Relaxed point defects in LaTaO4 (P21/c)

Each is one defect in a periodic cell, named by the atoms that it adds and removes. Nearby atoms may have rearranged, and its site needn't be the most stable one. Unless it was free, the lattice is the bulk crystal's, which may come from another functional.

Ca in place of one La atom (CaLa7O32Ta8, charge +1), loosely relaxed in r2SCAN:
48
Lattice="7.6699 -5.5755 0.0128 -7.6699 -5.5755 -0.0128 1.5587 -5.5755 -7.6648" pbc="T T T"
O 6.52 -9.432 -7.233
O -1.049 -9.262 -7.25
La 0.171 -12.781 -6.913
La 0.255 -7.108 -6.846
O -5.092 -11.155 -6.669
O 2.839 -11.049 -6.61
O 2.292 -13.724 -6.354
O 2.225 -8.267 -6.415
Ta 3.869 -12.577 -6.157
Ta 3.747 -6.992 -6.225
O -2.205 -11.616 -6.121
O 5.734 -11.707 -5.802
O -3.055 -8.787 -5.434
O 4.498 -8.803 -5.373
Ta -1.461 -9.903 -5.346
O 0.155 -11.135 -5.163
Ta 6.056 -9.795 -5.246
O -0.192 -8.517 -4.865
O 7.32 -8.45 -4.898
Ca -5.25 -9.751 -4.616
La 2.059 -9.848 -4.593
O 0.515 -5.583 -4.56
O 3.434 -6.485 -4.278
O 3.458 -12.003 -4.213
O -1.852 -10.251 -3.438
O -1.866 -4.68 -3.386
La -0.49 -12.451 -3.081
La -0.847 -7.006 -3.135
O 1.055 -5.483 -3.146
O -5.887 -8.232 -2.875
O 1.808 -8.204 -2.748
O 1.413 -11.171 -2.501
Ta -4.683 -6.857 -2.365
Ta 3.157 -6.916 -2.431
O 4.687 -7.955 -2.289
O -3.037 -7.939 -2.195
O 3.527 -5.054 -1.789
O -3.911 -5.111 -1.559
Ta -2.329 -9.749 -1.497
Ta -2.218 -4.156 -1.448
O -0.713 -8.601 -1.274
O -0.676 -2.885 -1.265
O 6.384 -5.692 -1.058
O -1.032 -5.585 -1.022
La 1.303 -4.034 -0.858
La 1.436 -9.533 -0.717
O -5.077 -7.475 -0.438
O 2.723 -7.322 -0.398

Ca in place of one La atom (CaLa7O32Ta8, charge +3, atomic moments summing to 1.7 μB), loosely relaxed in r2SCAN:
48
Lattice="7.6699 -5.5755 0.0128 -7.6699 -5.5755 -0.0128 1.5587 -5.5755 -7.6648" pbc="T T T"
O -0.967 -9.432 -7.271
O 6.355 -9.401 -7.287
La 0.126 -7.25 -6.96
La 0.166 -12.798 -6.948
O 2.956 -10.97 -6.566
O -5.139 -10.997 -6.515
O 2.365 -13.678 -6.352
O 2.183 -8.179 -6.386
Ta 3.91 -12.548 -6.156
O -2.226 -11.632 -6.059
Ta 3.659 -6.883 -6.135
O 5.819 -11.678 -5.761
Ta -1.386 -9.965 -5.366
O -2.887 -8.669 -5.377
Ta 5.93 -9.726 -5.334
O 4.398 -8.707 -5.315
O 0.196 -11.164 -5.162
O 7.324 -8.533 -4.969
O -0.15 -8.509 -4.852
La 2.059 -9.792 -4.56
O 0.647 -5.49 -4.552
Ca -4.854 -9.579 -4.488
O 3.53 -12.036 -4.166
O 3.392 -6.424 -4.194
O -1.88 -10.236 -3.453
O -1.8 -4.718 -3.463
O 0.993 -5.525 -3.354
La -1.328 -7.167 -3.293
La -0.5 -12.523 -3.108
O -5.934 -8.242 -2.859
O 1.833 -8.13 -2.682
O 1.359 -11.145 -2.517
O 4.804 -8.033 -2.335
Ta 3.281 -6.992 -2.334
Ta -4.767 -6.804 -2.334
O -3.198 -8.038 -2.171
O 3.444 -5.082 -1.824
O -3.896 -5.098 -1.627
Ta -2.363 -9.809 -1.499
Ta -2.139 -4.264 -1.519
O -0.8 -8.641 -1.299
O -0.633 -2.98 -1.267
O -1.007 -5.744 -1.177
O 6.31 -5.768 -1.07
La 1.393 -9.521 -0.716
La 1.429 -3.908 -0.722
O -5.182 -7.292 -0.403
O 2.895 -7.369 -0.336

Ca in place of one La atom (CaLa7O32Ta8, charge +2, atomic moments summing to 0.9 μB), loosely relaxed in r2SCAN:
48
Lattice="7.6699 -5.5755 0.0128 -7.6699 -5.5755 -0.0128 1.5587 -5.5755 -7.6648" pbc="T T T"
O 6.432 -9.419 -7.268
O -1.006 -9.34 -7.268
La 0.152 -12.802 -6.93
La 0.171 -7.181 -6.927
O -5.107 -11.056 -6.602
O 2.91 -11.002 -6.588
O 2.323 -13.685 -6.353
O 2.199 -8.198 -6.406
Ta 3.696 -6.914 -6.183
Ta 3.889 -12.561 -6.147
O -2.205 -11.63 -6.094
O 5.772 -11.688 -5.768
Ta -1.432 -9.937 -5.368
O -2.988 -8.749 -5.424
Ta 5.96 -9.758 -5.302
O 4.428 -8.755 -5.347
O 0.178 -11.148 -5.17
O -0.166 -8.518 -4.881
O 7.322 -8.525 -4.926
La 2.06 -9.818 -4.578
Ca -5.087 -9.67 -4.557
O 0.647 -5.508 -4.489
O 3.483 -12.011 -4.197
O 3.421 -6.432 -4.238
O -1.838 -10.23 -3.449
O -1.829 -4.71 -3.426
La -1.019 -7.081 -3.203
O 0.987 -5.527 -3.177
La -0.485 -12.483 -3.104
O -5.895 -8.228 -2.86
O 1.828 -8.134 -2.729
O 1.395 -11.16 -2.509
Ta 3.255 -6.953 -2.38
O 4.771 -7.99 -2.316
Ta -4.703 -6.823 -2.348
O -3.086 -7.964 -2.179
O 3.51 -5.068 -1.824
O -3.905 -5.088 -1.593
Ta -2.333 -9.772 -1.512
Ta -2.166 -4.222 -1.488
O -0.738 -8.625 -1.291
O -0.64 -2.949 -1.271
O -1.018 -5.671 -1.084
O 6.346 -5.73 -1.076
La 1.398 -3.963 -0.775
La 1.449 -9.513 -0.722
O -5.117 -7.383 -0.419
O 2.826 -7.339 -0.365

Sr in place of one La atom (La7O32SrTa8, charge +1), loosely relaxed in r2SCAN:
48
Lattice="7.6699 -5.5755 0.0128 -7.6699 -5.5755 -0.0128 1.5587 -5.5755 -7.6648" pbc="T T T"
O 6.512 -9.433 -7.24
O -1.03 -9.267 -7.25
La 0.161 -12.786 -6.923
La 0.274 -7.101 -6.837
O -5.091 -11.186 -6.703
O 2.879 -11.01 -6.596
O 2.311 -13.681 -6.413
O 2.235 -8.279 -6.432
Ta 3.891 -12.553 -6.172
Ta 3.758 -7.007 -6.232
O -2.208 -11.605 -6.104
O 5.748 -11.698 -5.801
O -2.984 -8.729 -5.468
Ta -1.429 -9.902 -5.352
O 4.515 -8.807 -5.377
O 0.172 -11.138 -5.171
Ta 6.072 -9.796 -5.238
O -0.152 -8.525 -4.861
O 7.345 -8.455 -4.901
La 2.075 -9.835 -4.589
Sr -5.164 -9.714 -4.529
O 0.473 -5.612 -4.547
O 3.424 -6.55 -4.284
O 3.435 -12.041 -4.207
O -1.865 -10.238 -3.455
O -1.885 -4.681 -3.386
La -0.908 -7.022 -3.16
La -0.494 -12.451 -3.077
O 0.999 -5.539 -3.125
O -5.972 -8.168 -2.795
O 1.819 -8.232 -2.731
O 1.402 -11.139 -2.497
Ta 3.156 -6.936 -2.425
O 4.694 -7.965 -2.291
Ta -4.702 -6.829 -2.337
O -3.08 -7.964 -2.227
O 3.501 -5.042 -1.844
Ta -2.349 -9.753 -1.499
O -3.923 -5.109 -1.543
Ta -2.213 -4.153 -1.444
O -0.744 -8.603 -1.288
O -0.686 -2.889 -1.258
O 6.351 -5.704 -1.069
O -1.043 -5.596 -1.024
La 1.293 -4.04 -0.849
La 1.422 -9.514 -0.715
O -5.027 -7.497 -0.422
O 2.749 -7.296 -0.408

Sr in place of one La atom (La7O32SrTa8, charge +3, atomic moments summing to 1.7 μB), loosely relaxed in r2SCAN:
48
Lattice="7.6699 -5.5755 0.0128 -7.6699 -5.5755 -0.0128 1.5587 -5.5755 -7.6648" pbc="T T T"
O -0.882 -9.335 -7.292
O 6.679 -9.177 -7.124
La 0.216 -12.517 -6.992
La 0.416 -7.066 -6.925
O -5.028 -11.321 -6.652
O 2.499 -11.224 -6.54
O 2.267 -8.355 -6.392
O 2.105 -13.884 -6.338
Ta 3.619 -12.748 -6.097
O -2.174 -11.631 -6.11
Ta 3.859 -7.118 -6.122
O 5.404 -11.677 -6.023
O -3.099 -8.854 -5.614
Ta 6.096 -10.072 -5.461
O 4.576 -8.893 -5.467
Ta -1.411 -9.774 -5.424
O 0.166 -5.371 -5.174
O 0.065 -11.086 -5.022
O -0.211 -8.383 -4.926
Sr -5.112 -10.051 -4.561
La 2.057 -9.876 -4.557
O 7.84 -8.519 -4.578
O 3.266 -12.254 -4.167
O 3.546 -6.704 -4.2
O -1.768 -4.535 -3.473
O 0.871 -2.88 -3.531
O -1.915 -10.03 -3.439
La -0.934 -12.172 -3.054
La -0.479 -6.844 -3.102
O 1.82 -8.36 -2.729
O 1.501 -5.673 -2.576
O 1.368 -11.449 -2.456
Ta 2.98 -6.929 -2.25
O -2.984 -7.808 -2.197
Ta -4.543 -6.633 -2.174
O 4.735 -7.824 -2.034
O 3.757 -5.061 -1.557
O -3.873 -4.998 -1.633
Ta -2.061 -3.987 -1.56
Ta -2.312 -9.542 -1.492
O -0.501 -2.83 -1.393
O -0.675 -8.37 -1.263
O -0.937 -5.486 -1.106
O 6.585 -5.413 -1.038
La 1.194 -9.64 -0.699
La 1.386 -4.206 -0.661
O -5.083 -7.564 -0.545
O 2.501 -7.373 -0.365

Sr in place of one La atom (La7O32SrTa8, charge +2, atomic moments summing to 0.8 μB), loosely relaxed in r2SCAN:
48
Lattice="7.6699 -5.5755 0.0128 -7.6699 -5.5755 -0.0128 1.5587 -5.5755 -7.6648" pbc="T T T"
O 6.43 -9.409 -7.276
O -0.987 -9.341 -7.266
La 0.153 -12.799 -6.937
La 0.201 -7.172 -6.911
O -5.12 -11.089 -6.636
O 2.946 -10.97 -6.575
O 2.348 -13.653 -6.408
O 2.213 -8.213 -6.418
Ta 3.912 -12.541 -6.161
Ta 3.705 -6.921 -6.188
O -2.21 -11.608 -6.084
O 5.793 -11.667 -5.77
Ta -1.396 -9.933 -5.369
O -2.9 -8.675 -5.448
O 4.447 -8.749 -5.355
Ta 5.977 -9.748 -5.301
O 0.195 -11.151 -5.176
O -0.128 -8.519 -4.865
O 7.36 -8.534 -4.933
La 2.075 -9.808 -4.572
Sr -5.027 -9.646 -4.457
O 0.62 -5.587 -4.449
O 3.467 -12.044 -4.187
O 3.42 -6.496 -4.244
O -1.86 -10.225 -3.467
O -1.841 -4.695 -3.431
La -1.123 -7.083 -3.249
La -0.491 -12.486 -3.101
O 0.944 -5.634 -3.132
O -5.985 -8.163 -2.782
O 1.864 -8.178 -2.706
O 1.378 -11.127 -2.501
Ta 3.264 -6.968 -2.373
O 4.787 -7.992 -2.324
Ta -4.73 -6.792 -2.32
O -3.149 -8.001 -2.214
O 3.485 -5.059 -1.86
O -3.918 -5.078 -1.584
Ta -2.351 -9.773 -1.513
Ta -2.165 -4.213 -1.48
O -0.77 -8.62 -1.314
O -0.647 -2.952 -1.259
O -1.045 -5.686 -1.096
O 6.306 -5.746 -1.087
La 1.392 -3.962 -0.764
La 1.429 -9.494 -0.72
O -5.073 -7.396 -0.404
O 2.856 -7.316 -0.371

W in place of one Ta atom (La8O32Ta7W, charge -1, atomic moments summing to 1.8 μB), loosely relaxed in r2SCAN:
48
Lattice="7.6699 -5.5755 0.0128 -7.6699 -5.5755 -0.0128 1.5587 -5.5755 -7.6648" pbc="T T T"
O -1.034 -9.297 -7.276
O 6.609 -9.302 -7.263
La 0.238 -12.675 -6.923
La 0.218 -7.111 -6.928
O -5.06 -11.202 -6.646
O 2.602 -11.208 -6.626
O 2.17 -13.865 -6.382
O 2.186 -8.273 -6.36
W 3.79 -12.641 -6.116
O -2.189 -11.638 -6.052
Ta 3.79 -7.057 -6.124
O 5.436 -11.626 -5.941
O -3.124 -8.861 -5.529
Ta 6.205 -9.855 -5.375
Ta -1.473 -9.848 -5.379
O 4.53 -8.848 -5.449
O 0.149 -5.477 -5.155
O 0.147 -11.065 -5.129
O -0.283 -8.416 -4.883
O 7.391 -8.414 -4.863
La 2.127 -9.914 -4.58
La 2.123 -4.286 -4.575
O 3.379 -12.115 -4.182
O 3.401 -6.497 -4.246
O -1.844 -10.224 -3.442
O -1.808 -4.624 -3.423
La -0.547 -12.424 -3.09
La -0.564 -6.838 -3.107
O -5.858 -8.319 -2.783
O 1.832 -8.321 -2.813
O 1.403 -5.658 -2.572
O 1.401 -11.229 -2.509
Ta -4.658 -6.873 -2.32
Ta 3.006 -6.89 -2.274
O -2.97 -7.882 -2.18
O 4.701 -7.885 -2.199
O -3.911 -5.088 -1.63
O 3.744 -5.073 -1.649
Ta -2.242 -9.669 -1.55
Ta -2.231 -4.093 -1.546
O -0.626 -8.47 -1.316
O -0.623 -2.881 -1.292
O -1.05 -5.535 -1.05
O 6.594 -5.541 -1.034
La 1.37 -9.594 -0.719
La 1.351 -4.078 -0.736
O -5.052 -7.453 -0.396
O 2.599 -7.377 -0.439

W in place of one Ta atom (La8O32Ta7W, charge -3), loosely relaxed in r2SCAN:
48
Lattice="7.6699 -5.5755 0.0128 -7.6699 -5.5755 -0.0128 1.5587 -5.5755 -7.6648" pbc="T T T"
O -1.02 -9.327 -7.272
O 6.611 -9.334 -7.268
La 0.216 -12.69 -6.927
La 0.203 -7.13 -6.933
O -5.066 -11.202 -6.666
O 2.57 -11.226 -6.646
O 2.124 -13.905 -6.402
O 2.151 -8.3 -6.347
W 3.769 -12.67 -6.108
Ta 3.769 -7.077 -6.115
O -2.195 -11.676 -6.024
O 5.399 -11.654 -5.892
O -3.134 -8.895 -5.588
O 4.509 -8.884 -5.478
Ta -1.479 -9.869 -5.397
Ta 6.2 -9.877 -5.397
O 0.155 -5.499 -5.16
O 0.166 -11.094 -5.118
O -0.316 -8.408 -4.872
O 7.379 -8.407 -4.852
La 2.147 -9.961 -4.572
La 2.118 -4.291 -4.577
O 3.377 -6.511 -4.254
O 3.36 -12.196 -4.184
O -1.848 -10.221 -3.441
O -1.795 -4.602 -3.417
La -0.562 -12.426 -3.09
La -0.595 -6.835 -3.117
O -5.877 -8.337 -2.794
O 1.835 -8.342 -2.84
O 1.359 -5.646 -2.585
O 1.368 -11.219 -2.507
Ta -4.673 -6.875 -2.308
Ta 2.984 -6.879 -2.268
O -2.97 -7.86 -2.132
O 4.692 -7.861 -2.142
O -3.919 -5.066 -1.671
O 3.725 -5.039 -1.691
Ta -2.241 -9.666 -1.569
Ta -2.231 -4.085 -1.563
O -0.605 -8.465 -1.33
O -0.604 -2.874 -1.282
O 6.576 -5.564 -1.016
O -1.06 -5.55 -1.038
La 1.385 -9.574 -0.717
La 1.347 -4.09 -0.736
O -5.083 -7.454 -0.392
O 2.57 -7.323 -0.434

W in place of one Ta atom (La8O32Ta7W, charge -2, atomic moments summing to 2.7 μB), loosely relaxed in r2SCAN:
48
Lattice="7.6699 -5.5755 0.0128 -7.6699 -5.5755 -0.0128 1.5587 -5.5755 -7.6648" pbc="T T T"
O -1.041 -9.302 -7.269
O 6.627 -9.269 -7.266
La 0.264 -12.654 -6.904
La 0.207 -7.103 -6.914
O -5.053 -11.199 -6.658
O 2.543 -11.142 -6.647
O 2.119 -13.931 -6.43
O 2.182 -8.257 -6.337
W 3.772 -12.691 -6.122
O -2.176 -11.647 -6.057
Ta 3.792 -7.05 -6.118
O 5.463 -11.535 -5.991
O -3.139 -8.952 -5.477
Ta -1.475 -9.861 -5.376
Ta 6.201 -9.857 -5.392
O 4.536 -8.817 -5.422
O 0.157 -11.074 -5.097
O 0.171 -5.465 -5.146
O -0.305 -8.404 -4.884
O 7.416 -8.392 -4.856
La 2.157 -9.944 -4.597
La 2.132 -4.265 -4.581
O 3.376 -12.153 -4.178
O 3.409 -6.468 -4.247
O -1.823 -10.241 -3.424
O -1.813 -4.62 -3.426
La -0.551 -12.441 -3.09
La -0.565 -6.825 -3.115
O -5.863 -8.317 -2.775
O 1.847 -8.325 -2.841
O 1.396 -5.665 -2.555
O 1.396 -11.245 -2.508
Ta -4.663 -6.876 -2.313
Ta 2.997 -6.889 -2.285
O -2.97 -7.886 -2.187
O 4.707 -7.876 -2.195
O -3.915 -5.08 -1.633
O 3.751 -5.069 -1.643
Ta -2.229 -4.09 -1.552
Ta -2.233 -9.664 -1.55
O -0.615 -8.467 -1.349
O -0.627 -2.889 -1.273
O -1.072 -5.544 -1.068
O 6.591 -5.54 -1.011
La 1.369 -9.601 -0.736
La 1.361 -4.089 -0.709
O 2.579 -7.385 -0.461
O -5.046 -7.457 -0.385

W in place of one Ta atom (La8O32Ta7W, atomic moments summing to 0.9 μB), loosely relaxed in r2SCAN:
48
Lattice="7.6699 -5.5755 0.0128 -7.6699 -5.5755 -0.0128 1.5587 -5.5755 -7.6648" pbc="T T T"
O -1.039 -9.306 -7.288
O 6.597 -9.305 -7.253
La 0.199 -12.647 -6.935
La 0.217 -7.114 -6.944
O -5.064 -11.19 -6.632
O 2.573 -11.196 -6.63
O 2.189 -8.264 -6.377
O 2.209 -13.787 -6.338
W 3.775 -12.602 -6.127
O -2.197 -11.626 -6.063
Ta 3.791 -7.055 -6.137
O 5.391 -11.649 -6.044
O -3.116 -8.826 -5.528
O 4.526 -8.836 -5.451
Ta -1.488 -9.838 -5.362
Ta 6.207 -9.831 -5.341
O 0.107 -5.494 -5.159
O 0.135 -11.063 -5.127
O -0.276 -8.42 -4.897
O 7.385 -8.418 -4.867
La 2.106 -9.886 -4.584
La 2.107 -4.314 -4.573
O 3.391 -12.112 -4.228
O 3.4 -6.497 -4.238
O -1.854 -4.667 -3.452
O -1.854 -10.213 -3.439
La -0.544 -12.402 -3.087
La -0.554 -6.86 -3.093
O -5.849 -8.306 -2.801
O 1.815 -8.302 -2.793
O 1.412 -5.65 -2.581
O 1.419 -11.226 -2.529
Ta -4.651 -6.88 -2.32
Ta 3.013 -6.884 -2.291
O -2.969 -7.883 -2.194
O 4.685 -7.893 -2.199
O -3.913 -5.103 -1.63
O 3.75 -5.094 -1.623
Ta -2.245 -9.668 -1.526
Ta -2.239 -4.096 -1.533
O -0.632 -8.466 -1.282
O -0.632 -2.89 -1.319
O -1.046 -5.534 -1.067
O 6.609 -5.532 -1.042
La 1.347 -4.07 -0.751
La 1.365 -9.609 -0.729
O -5.055 -7.44 -0.411
O 2.568 -7.38 -0.416

W in place of one Ta atom (La20O80Ta19W, charge +1), loosely relaxed in r2SCAN:
120
Lattice="6.1112 -5.5755 7.6777 -9.2287 0 7.652 -7.6699 -11.151 -0.0128" pbc="T T T"
O -2.63 -3.727 0.403
La -1.348 -1.515 0.743
O -6.625 -11.189 1.049
O -7.006 -8.219 1.31
W -5.435 -7.058 1.501
O -3.839 -6.067 1.627
O -4.676 -8.748 2.175
O -4.705 -3.26 2.214
Ta -3.022 -4.25 2.328
O -9.097 -11.062 2.534
O -1.455 -5.491 2.519
O -1.842 -2.834 2.795
La -7.132 -9.889 3.089
La 0.551 -4.311 3.082
O -5.825 -12.066 3.427
O -5.841 -6.545 3.372
O -11.079 -10.224 4.222
O -3.424 -10.214 4.219
O -3.413 -4.659 4.227
La -9.779 -6.846 4.559
La -2.122 -6.844 4.582
La -2.124 -1.261 4.593
O -7.406 -8.311 4.868
O 0.269 -8.309 4.881
O -7.403 -2.734 4.873
O 0.275 -2.737 4.879
O -7.809 -11.243 5.118
O -7.799 -5.669 5.095
O -0.137 -5.665 5.116
Ta -6.201 -12.456 5.332
Ta 1.468 -6.877 5.349
Ta -6.204 -1.303 5.34
O -4.527 -13.466 5.448
O -4.536 -7.892 5.419
Ta -6.207 -6.888 5.35
O -4.537 -2.319 5.441
O -13.144 -10.685 6.037
O -5.473 -5.112 6.03
Ta -3.805 -15.245 6.149
O -5.475 -10.684 6.052
Ta -11.474 -9.671 6.142
O 2.196 -5.11 6.063
Ta -3.81 -9.661 6.152
Ta -3.805 -4.092 6.154
O -2.198 -14.03 6.393
O -9.869 -8.459 6.352
O -2.205 -8.451 6.369
O -2.202 -2.881 6.374
O -10.28 -11.1 6.614
O -2.611 -11.091 6.62
O -10.27 -5.525 6.597
O -2.61 -5.521 6.618
La -7.892 -9.633 6.912
La -0.218 -9.605 6.903
La -7.893 -4.057 6.905
La -0.225 -4.065 6.917
O -6.601 -7.433 7.247
O -6.603 -13.02 7.256
O 1.064 -7.434 7.27
O -6.611 -1.862 7.26
O -4.197 -14.861 8.063
O -11.855 -9.286 8.053
O -4.194 -9.273 8.059
O -4.193 -3.709 8.062
La -10.573 -12.674 8.401
La -2.955 -12.671 8.402
La -10.557 -7.105 8.382
La -2.894 -7.088 8.413
O -8.177 -11.202 8.709
O -0.454 -11.225 8.715
O -8.181 -5.628 8.701
O -0.516 -5.627 8.72
O -8.584 -8.267 8.939
O -8.588 -13.843 8.95
O -0.92 -8.278 8.954
O -8.597 -2.687 8.953
Ta -6.983 -12.638 9.155
Ta -6.982 -7.053 9.173
Ta 0.679 -7.056 9.183
Ta -6.989 -1.479 9.172
O -12.995 -11.602 9.261
O -5.312 -11.62 9.274
O -5.315 -6.037 9.267
O 2.351 -6.042 9.287
O -6.255 -14.399 9.892
O -6.251 -8.826 9.878
O -6.258 -3.249 9.884
Ta -4.591 -15.424 9.985
Ta -12.235 -9.847 9.97
Ta -4.58 -9.842 9.981
Ta -4.587 -4.266 9.986
O -2.966 -11.051 10.182
O -10.652 -11.046 10.192
O -2.984 -5.477 10.209
O -11.059 -13.986 10.443
O -3.384 -13.995 10.442
O -11.048 -8.41 10.435
O -3.383 -8.416 10.453
La -8.675 -15.454 10.747
La -8.665 -9.862 10.733
La -0.998 -9.866 10.766
O -7.38 -12.065 11.097
O -7.38 -6.498 11.087
O 0.281 -6.498 11.104
O -4.964 -10.232 11.893
O -4.968 -4.651 11.899
La -11.351 -12.421 12.242
La -3.679 -6.844 12.245
O -8.951 -13.878 12.568
O -9.368 -11.239 12.783
O -1.701 -5.665 12.796
Ta -7.749 -12.436 12.974
O -6.105 -13.466 13.134
O -6.096 -7.901 13.104
O -7.033 -10.692 13.73
Ta -5.358 -9.672 13.815
O -3.765 -8.457 14.043
O -4.164 -5.519 14.287
La -9.448 -15.225 14.574
O -8.168 -12.999 14.995

Hf in place of one Ta atom (HfLa8O32Ta7, charge +1), relaxed in r2SCAN:
48
Lattice="7.6699 -5.5755 0.0128 -7.6699 -5.5755 -0.0128 1.5587 -5.5755 -7.6648" pbc="T T T"
O 3.019 -11.677 -7.396
O 6.559 -9.319 -7.269
O -1.094 -9.26 -7.217
La 0.202 -12.763 -6.922
La 0.228 -7.088 -6.893
O -5.048 -11.26 -6.619
O 2.229 -8.333 -6.422
O 2.185 -13.888 -6.306
Ta 3.851 -7.09 -6.191
O -2.137 -11.699 -5.989
O 5.587 -11.693 -5.959
Hf 3.929 -12.8 -5.86
O 4.504 -8.868 -5.435
Ta -1.36 -9.902 -5.346
Ta 6.187 -9.878 -5.342
O -3.119 -9.022 -5.338
O 0.281 -11.048 -5.211
O 0.15 -5.478 -5.099
O 7.381 -8.444 -4.865
O -0.211 -8.44 -4.83
La 2.076 -4.309 -4.582
La 2.104 -9.703 -4.458
O 3.318 -11.869 -4.221
O 3.399 -6.561 -4.239
O -1.734 -10.277 -3.414
O -1.881 -4.605 -3.4
La -0.499 -12.429 -3.093
La -0.579 -6.816 -3.068
O -5.867 -8.227 -2.821
O 1.778 -8.255 -2.684
O 1.372 -5.615 -2.573
O 1.39 -11.196 -2.501
Ta 3.005 -6.775 -2.398
O -3.006 -7.883 -2.316
Ta -4.639 -6.818 -2.324
O 4.51 -7.884 -1.974
O 3.716 -5.036 -1.694
O -3.96 -5.086 -1.571
Ta -2.239 -9.678 -1.548
Ta -2.267 -4.098 -1.489
O -0.692 -8.445 -1.282
O -0.702 -2.859 -1.319
O -1.103 -5.519 -0.991
O 6.612 -5.509 -1.004
La 1.334 -3.959 -0.838
La 1.258 -9.645 -0.696
O -4.997 -7.427 -0.422
O 2.352 -7.137 -0.335

Hf in place of one Ta atom (HfLa8O32Ta7, charge +3), loosely relaxed in r2SCAN:
48
Lattice="7.6699 -5.5755 0.0128 -7.6699 -5.5755 -0.0128 1.5587 -5.5755 -7.6648" pbc="T T T"
O 6.551 -9.186 -7.291
O -1.413 -9.05 -7.197
La 0.303 -12.661 -6.967
O -2.846 -8.771 -7.029
La 0.258 -7.001 -6.898
O -5.09 -11.197 -6.654
O 2.577 -11.084 -6.656
O 2.337 -13.799 -6.546
O 2.248 -8.212 -6.37
Ta 3.847 -7.017 -6.261
O 5.546 -11.53 -6.224
O -2.124 -11.579 -6.13
Hf 3.785 -12.439 -6.011
O -3.063 -8.922 -5.552
Ta 6.179 -9.802 -5.441
O 4.557 -8.726 -5.388
Ta -1.288 -10.034 -5.161
O 0.242 -11.126 -5.077
O 0.091 -5.453 -5.1
O -0.186 -8.493 -4.86
O 7.462 -8.435 -4.938
La 1.979 -4.182 -4.682
La 2.168 -9.742 -4.549
O 3.461 -6.338 -4.326
O 3.457 -11.925 -4.178
O -1.896 -4.578 -3.474
O -1.932 -10.323 -3.449
La -0.527 -6.821 -3.09
La 7.175 -6.978 -3.018
O -5.946 -8.242 -2.827
O 1.393 -11.243 -2.602
O 1.832 -8.157 -2.618
Ta 3.073 -6.698 -2.57
O 1.418 -5.573 -2.599
O -3.096 -8.017 -2.374
Ta -4.682 -6.873 -2.341
O 4.534 -7.884 -2.123
Ta -2.34 -4.115 -1.701
O -3.991 -5.098 -1.591
Ta -2.318 -9.645 -1.486
O 3.721 -5.196 -1.472
O -0.751 -8.431 -1.353
O -0.807 -2.901 -1.189
O 6.618 -5.477 -1.069
O -1.179 -5.487 -1.046
La 1.169 -9.73 -0.833
La 1.263 -4.019 -0.759
O -5.027 -7.438 -0.451

Hf in place of one Ta atom (HfLa8O32Ta7, charge +2, atomic moments summing to 0.9 μB), loosely relaxed in r2SCAN:
48
Lattice="7.6699 -5.5755 0.0128 -7.6699 -5.5755 -0.0128 1.5587 -5.5755 -7.6648" pbc="T T T"
O -1.733 -8.794 -7.555
O 6.596 -9.2 -7.256
La 0.327 -12.617 -6.897
La 0.311 -6.969 -6.866
O -5.131 -11.243 -6.637
O 2.591 -11.202 -6.635
O 2.292 -13.854 -6.521
O 2.237 -8.264 -6.329
O -2.244 -11.45 -6.203
Ta 3.828 -7.05 -6.229
O 5.55 -11.532 -6.136
Hf 3.85 -12.601 -5.95
Ta 6.21 -9.811 -5.413
O 4.606 -8.713 -5.385
O -3.203 -8.876 -5.199
O 0.073 -11.077 -5.087
Ta -1.609 -9.92 -5.11
O 0.135 -5.46 -5.074
O -0.364 -8.463 -4.98
O 7.475 -8.434 -4.885
La 2.047 -9.886 -4.59
La 2.053 -4.195 -4.626
O 3.453 -6.337 -4.298
O 3.438 -11.955 -4.132
O -1.865 -4.706 -3.492
O -1.891 -10.399 -3.34
La -0.476 -6.852 -3.091
La -0.485 -12.505 -3.046
O -5.928 -8.272 -2.771
O 1.877 -8.244 -2.684
O 1.427 -11.243 -2.548
O 4.717 -7.933 -2.454
Ta 3.135 -6.802 -2.541
O 1.477 -5.65 -2.527
O -3.072 -8.028 -2.274
Ta -4.663 -6.901 -2.312
Ta -2.291 -4.127 -1.76
O -3.921 -5.133 -1.553
Ta -2.274 -9.664 -1.444
O 3.815 -5.295 -1.444
O -0.696 -8.444 -1.346
O -0.806 -2.907 -1.156
O -1.123 -5.474 -1.042
O 6.688 -5.472 -1.003
La 1.216 -9.726 -0.766
La 1.254 -4.089 -0.72
O -5.041 -7.477 -0.409
O 3.319 -7.959 -0.137
